Relaxed crystal structures

Ca3Au2In3 (P-62m), relaxed in r2SCAN:
{"group": "P-62m", "cell": {"a": 7.763, "c": 3.889}, "sites": [["Ca", "3f", 0.4092, 0, 0], ["Au", "2d", "1/3", "2/3", 0.5], ["In", "3g", 0.7669, 0, 0.5]]}

Ca3Au2Pb3 (P-62m), relaxed in r2SCAN:
{"group": "P-62m", "cell": {"a": 8.103, "c": 3.736}, "sites": [["Ca", "3f", 0.3967, 0, 0], ["Au", "2d", "1/3", "2/3", 0.5], ["Pb", "3g", 0.7483, 0, 0.5]]}

Ca3Au2Cd3 (P-62m), relaxed in r2SCAN:
{"group": "P-62m", "cell": {"a": 7.619, "c": 4.004}, "sites": [["Ca", "3f", 0.4108, 0, 0], ["Au", "2d", "1/3", "2/3", 0.5], ["Cd", "3g", 0.7686, 0, 0.5]]}

Sc3Au2In3 (P-62m), relaxed in r2SCAN:
{"group": "P-62m", "cell": {"a": 7.557, "c": 3.411}, "sites": [["Sc", "3f", 0.4125, 0, 0], ["Au", "2d", "1/3", "2/3", 0.5], ["In", "3g", 0.7666, 0, 0.5]]}
